Relaxed structures: R-3m Ba3V2O8(0001) on P63/mmc InGaO3(0001)

2 cells of Ba3V2O8(0001) on 6 of InGaO3(0001), with [1-210] along [01-10]; the film is strained by +0.0% and +0.0% in the plane and +0.2% along its normal. The learned potential PET-MAD placed the film on the substrate, for up to three pairs of terminations. DFT then relaxed up to 6 Å on each side of the interface, with the rest of the substrate held and the rest of the film rigid, and the same atoms of each slab alone.

The strained slab of R-3m Ba3V2O8(0001) alone (18 Ba, 48 O and 12 V atoms), relaxed in r2SCAN+rVV10:
78
Lattice="-4.9823 -2.8765 0 4.9823 -8.6296 0 0 0 33.6" pbc="T T F"
Ba 1.701 -7.189 7.107
Ba -3.281 -4.313 7.107
O -0.864 -8.747 7.534
O 4.347 -8.631 7.539
O -0.637 -5.755 7.54
O -0.864 -2.994 7.532
O 1.639 -9.926 7.587
O 1.638 -4.174 7.587
V 0.033 -4.308 8.15
V 0.034 -10.061 8.15
O 1.685 -7.184 9.568
O -3.297 -4.309 9.568
Ba -1.592 -7.187 9.664
Ba -1.591 -1.434 9.663
O -0.022 -10.059 9.86
O -0.023 -4.303 9.859
V 1.709 -7.188 11.279
V -3.273 -4.311 11.279
O 2.505 -8.593 11.854
O 0.11 -7.174 11.858
O 2.476 -5.776 11.857
O -2.478 -5.717 11.854
O -2.506 -2.899 11.857
O 0.11 -1.421 11.858
Ba 0.049 -10.063 12.434
Ba 0.049 -4.31 12.434
Ba -1.626 -7.179 14.066
Ba -1.626 -1.426 14.066
O 0.925 -8.591 14.646
O 3.297 -7.2 14.64
O 0.904 -5.776 14.643
O -1.685 -4.324 14.64
O -4.078 -2.899 14.643
O 0.925 -2.838 14.646
V 1.697 -7.18 15.236
V -3.285 -4.304 15.236
O -1.609 -7.188 16.667
O -1.609 -1.435 16.667
Ba 0.042 -10.061 16.804
Ba 0.042 -4.308 16.804
O 1.695 -7.175 16.942
O -3.288 -4.299 16.942
V -1.612 -7.188 18.373
V -1.612 -1.435 18.373
O 1.77 -10.051 18.967
O 4.137 -8.652 18.966
O -0.817 -8.593 18.963
O -0.845 -5.776 18.966
O 1.77 -4.298 18.967
O -0.817 -2.84 18.963
Ba 1.709 -7.187 19.543
Ba -3.273 -4.31 19.543
Ba 0.035 -10.056 21.175
Ba 0.035 -4.303 21.175
O -0.024 -7.2 21.749
O -0.024 -1.447 21.749
O 2.565 -8.652 21.752
O -2.418 -5.776 21.752
O 2.586 -5.714 21.755
O -2.396 -2.838 21.755
V -1.624 -7.18 22.328
V -1.625 -1.427 22.328
O 0.071 -10.084 23.731
O 0.071 -4.331 23.731
O -1.62 -7.183 24.04
Ba 1.701 -7.18 23.956
Ba -3.282 -4.304 23.956
O -1.62 -1.43 24.04
V 0.049 -10.068 25.444
V 0.049 -4.315 25.444
O 0.831 -8.675 26.036
O 3.43 -7.193 26.022
O -1.553 -4.317 26.022
O 0.831 -2.922 26.036
O 0.845 -5.692 26.052
O -4.138 -2.816 26.052
Ba -1.6 -7.189 26.499
Ba -1.6 -1.436 26.499
